Relaxed structures: P21/c Bi2O3(010) on Fm-3m MgS(100)

2 cells of Bi2O3(010) on 6 of MgS(100), with [001] along [011]; the film is strained by +4.0% and −4.0% in the plane and +0.3% along its normal. The learned potential PET-MAD placed the film on the substrate, for up to three pairs of terminations. DFT then relaxed up to 6 Å on each side of the interface, with the rest of the substrate held and the rest of the film rigid, and the same atoms of each slab alone.

The interface (40 Bi, 42 Mg, 60 O and 42 S atoms), relaxed in r2SCAN+rVV10:
184
Lattice="-7.3259 0 0 -3.6629 -10.9889 0 0 0 51.2" pbc="T T F"
S -9.159 -9.161 6.848
S -5.496 -9.161 6.848
S -5.496 -5.498 6.848
S -1.833 -5.498 6.848
S -5.496 -1.835 6.848
S -1.833 -1.835 6.848
Mg -7.329 -7.327 7.031
Mg -3.666 -7.327 7.031
Mg -7.329 -3.664 7.031
Mg -3.666 -3.664 7.031
Mg -3.666 -0.001 7.031
Mg -0.003 -0.001 7.031
Mg -9.158 -9.158 9.459
Mg -5.495 -9.158 9.459
S -7.327 -7.329 9.539
S -3.664 -7.329 9.539
Mg -5.495 -5.495 9.459
Mg -1.832 -5.495 9.459
S -7.327 -3.666 9.539
S -3.664 -3.666 9.539
Mg -5.495 -1.832 9.459
Mg -1.832 -1.832 9.459
S -3.664 -0.003 9.539
S -0.001 -0.003 9.539
S -9.157 -9.157 12.103
S -5.494 -9.157 12.103
Mg -7.326 -7.326 12.103
Mg -3.663 -7.326 12.103
S -5.494 -5.494 12.103
S -1.832 -5.494 12.103
Mg -7.326 -3.663 12.103
Mg -3.663 -3.663 12.103
S -5.494 -1.831 12.103
S -1.831 -1.831 12.103
Mg -3.663 0 12.103
Mg 0 0 12.103
Mg -9.157 -9.157 14.693
Mg -5.494 -9.157 14.693
S -7.326 -7.326 14.693
S -3.663 -7.326 14.693
Mg -5.494 -5.494 14.693
Mg -1.832 -5.494 14.693
S -7.326 -3.663 14.693
S -3.663 -3.663 14.693
Mg -5.494 -1.831 14.693
Mg -1.831 -1.831 14.693
S -3.663 0 14.693
S 0 0 14.693
S -9.157 -9.157 17.283
S -5.494 -9.157 17.283
Mg -7.326 -7.326 17.283
Mg -3.663 -7.326 17.283
S -5.494 -5.494 17.283
S -1.832 -5.494 17.283
Mg -7.326 -3.663 17.283
Mg -3.663 -3.663 17.283
S -5.494 -1.831 17.283
S -1.831 -1.831 17.283
Mg -3.663 0 17.283
Mg 0 0 17.283
S -3.654 -7.33 19.846
S -7.314 -3.666 19.822
S -3.659 -3.674 19.835
S -7.335 -10.982 19.858
S -3.667 -10.964 19.933
Mg -5.513 -9.147 19.901
S -7.331 -7.33 19.892
Mg -9.123 -5.531 19.892
Mg -5.513 -5.53 19.919
Mg -5.518 -1.788 19.879
Mg -1.811 -1.803 19.918
Mg -9.148 -9.154 19.98
Mg -7.361 -3.726 22.231
Mg -7.344 -10.96 22.32
Mg -3.591 -7.316 22.263
Mg -3.651 -3.656 22.31
S -5.566 -9.147 22.546
S -1.862 -1.911 22.495
S -5.449 -1.806 22.517
S -1.838 -5.481 22.622
S -5.426 -5.438 22.552
S -9.187 -9.141 22.726
Mg -0.126 -0.019 22.951
Mg -7.357 -7.199 23.155
O -0.359 -0.565 24.87
O -6.725 -6.934 25.06
Bi -4.864 -8.003 25.21
Bi -6.642 -2.551 25.189
O -5.991 -9.495 26.198
O -8.005 -3.967 26.213
Bi -8.188 -10.52 26.278
Bi -2.905 -5.051 26.269
O -5.064 -3.824 26.401
O -3.201 -9.356 26.531
Bi -6.839 -5.635 26.917
O -6.057 -1.318 26.856
Bi -0.951 -0.038 26.878
O -4.3 -6.774 26.967
O -3.339 -1.102 27.101
O -8.894 -6.514 27.178
O -2.917 -4.072 28.144
Bi -4.611 -2.622 28.109
O -8.335 -9.552 28.156
Bi -2.787 -8.134 28.203
O -4.704 -9.572 29.018
O -6.628 -4.178 28.993
Bi -6.373 -8.152 29.132
Bi -0.913 -2.683 29.104
O -5.116 -6.681 30.245
O -6.958 -1.162 30.179
Bi -2.919 -5.504 30.287
Bi -4.745 -0.022 30.288
O -7.922 -6.775 30.424
O -2.428 -1.28 30.424
O -6.907 -9.344 30.838
O -1.413 -3.849 30.838
Bi -4.547 -10.608 31.003
Bi -6.379 -5.114 31.003
O -9.696 -9.483 31.083
O -4.202 -3.988 31.083
Bi -8.4 -7.952 32.157
Bi -2.905 -2.458 32.157
O -2.773 -6.537 32.267
O -4.605 -1.043 32.267
O -6.431 -6.534 33.034
O -0.937 -1.04 33.034
Bi -4.733 -7.953 33.146
Bi -6.564 -2.458 33.146
O -6.035 -9.48 34.23
O -7.866 -3.985 34.23
Bi -8.206 -10.605 34.302
Bi -2.712 -5.111 34.302
O -3.241 -9.345 34.463
O -5.072 -3.851 34.463
O -4.258 -6.778 34.881
O -6.09 -1.284 34.881
Bi -6.605 -5.515 35.044
Bi -1.111 -0.02 35.044
O -8.792 -6.648 35.123
O -3.297 -1.153 35.123
Bi -2.766 -8.168 36.198
Bi -4.598 -2.673 36.198
O -8.4 -9.591 36.312
O -2.906 -4.097 36.312
O -4.732 -9.591 37.077
O -6.564 -4.096 37.077
Bi -6.427 -8.171 37.19
Bi -0.932 -2.676 37.19
O -5.129 -6.648 38.264
Bi -2.947 -5.515 38.342
O -6.961 -1.154 38.264
Bi -4.778 -0.021 38.342
O -7.922 -6.775 38.51
O -2.428 -1.28 38.51
O -6.907 -9.344 38.924
O -1.413 -3.849 38.924
Bi -4.547 -10.608 39.089
Bi -6.379 -5.114 39.089
O -9.696 -9.483 39.168
O -4.202 -3.988 39.168
Bi -8.429 -7.962 40.218
Bi -2.935 -2.468 40.218
O -2.787 -6.58 40.304
O -4.618 -1.085 40.304
O -6.43 -6.492 41.242
O -0.935 -0.998 41.242
Bi -4.678 -7.941 41.299
Bi -6.509 -2.447 41.299
O -5.971 -9.552 42.277
O -7.803 -4.058 42.277
Bi -8.163 -10.496 42.475
Bi -2.668 -5.002 42.475
O -3.253 -9.247 42.61
O -5.085 -3.753 42.61
O -4.249 -6.679 42.955
O -6.08 -1.184 42.955
Bi -6.535 -5.551 43.128
Bi -1.04 -0.056 43.128
O -8.747 -6.62 43.246
O -3.253 -1.126 43.246
O -8.405 -9.532 44.344
Bi -9.899 -8.078 44.283
O -2.911 -4.038 44.344
Bi -4.404 -2.584 44.283

The strained slab of P21/c Bi2O3(010) alone (40 Bi and 60 O atoms), relaxed in r2SCAN+rVV10:
100
Lattice="-7.3259 0 0 -3.6629 -10.9889 0 0 0 33.6" pbc="T T F"
O -6.403 -6.584 7.146
O -0.91 -1.09 7.146
Bi -4.913 -8.049 7.207
Bi -6.745 -2.554 7.207
O -6.066 -9.497 8.251
O -7.898 -4.003 8.25
Bi -8.274 -10.578 8.358
Bi -2.779 -5.083 8.358
O -3.255 -9.432 8.529
O -5.087 -3.937 8.529
O -4.23 -6.873 8.876
O -6.062 -1.379 8.875
Bi -6.641 -5.62 9.013
Bi -1.146 -0.126 9.013
O -8.846 -6.575 9.203
O -3.352 -1.081 9.203
O -8.394 -9.62 10.225
Bi -2.81 -8.18 10.189
O -2.899 -4.126 10.225
Bi -4.641 -2.685 10.189
O -4.726 -9.535 11.178
O -6.557 -4.04 11.178
Bi -6.396 -8.153 11.253
Bi -0.902 -2.658 11.253
O -5.132 -6.643 12.305
O -6.964 -1.149 12.305
Bi -2.921 -5.511 12.41
Bi -4.753 -0.017 12.41
O -7.926 -6.767 12.554
O -2.431 -1.273 12.554
O -6.91 -9.336 12.968
O -1.416 -3.842 12.968
Bi -4.551 -10.601 13.133
Bi -6.382 -5.106 13.133
O -9.7 -9.475 13.213
O -4.205 -3.981 13.213
Bi -8.403 -7.944 14.287
Bi -2.909 -2.45 14.287
O -2.777 -6.529 14.397
O -4.608 -1.035 14.397
O -6.434 -6.527 15.164
O -0.94 -1.032 15.164
Bi -4.736 -7.945 15.275
Bi -6.567 -2.45 15.275
Bi -8.21 -10.597 16.432
O -6.038 -9.472 16.359
Bi -2.715 -5.103 16.432
O -7.87 -3.978 16.359
O -3.244 -9.337 16.593
O -5.076 -3.843 16.593
O -4.261 -6.771 17.01
O -6.093 -1.276 17.01
Bi -6.608 -5.507 17.174
Bi -1.114 -0.013 17.174
O -8.795 -6.64 17.252
O -3.3 -1.145 17.252
Bi -2.77 -8.16 18.328
Bi -4.601 -2.665 18.328
O -8.403 -9.584 18.442
O -2.909 -4.089 18.442
O -4.735 -9.583 19.207
O -6.567 -4.088 19.207
Bi -6.43 -8.163 19.32
Bi -0.936 -2.669 19.32
O -5.133 -6.64 20.394
O -6.964 -1.146 20.394
Bi -2.95 -5.507 20.472
Bi -4.781 -0.013 20.472
O -7.926 -6.767 20.639
O -2.431 -1.273 20.639
O -6.91 -9.336 21.053
O -1.416 -3.842 21.053
Bi -4.551 -10.601 21.218
Bi -6.382 -5.106 21.218
O -9.7 -9.475 21.298
O -4.205 -3.981 21.298
Bi -8.433 -7.954 22.348
Bi -2.938 -2.46 22.348
O -2.79 -6.572 22.433
O -4.622 -1.077 22.433
Bi -4.681 -7.934 23.428
O -6.433 -6.484 23.371
Bi -6.512 -2.439 23.428
O -0.939 -0.99 23.371
O -5.975 -9.544 24.406
O -7.806 -4.05 24.406
Bi -8.166 -10.489 24.604
Bi -2.672 -4.994 24.604
O -3.257 -9.239 24.74
O -5.088 -3.745 24.74
O -4.252 -6.671 25.084
O -6.084 -1.176 25.084
Bi -6.538 -5.543 25.257
Bi -1.044 -0.048 25.257
O -8.75 -6.612 25.376
O -3.256 -1.118 25.376
Bi -9.902 -8.07 26.412
Bi -4.408 -2.576 26.412
O -8.408 -9.524 26.473
O -2.914 -4.03 26.473
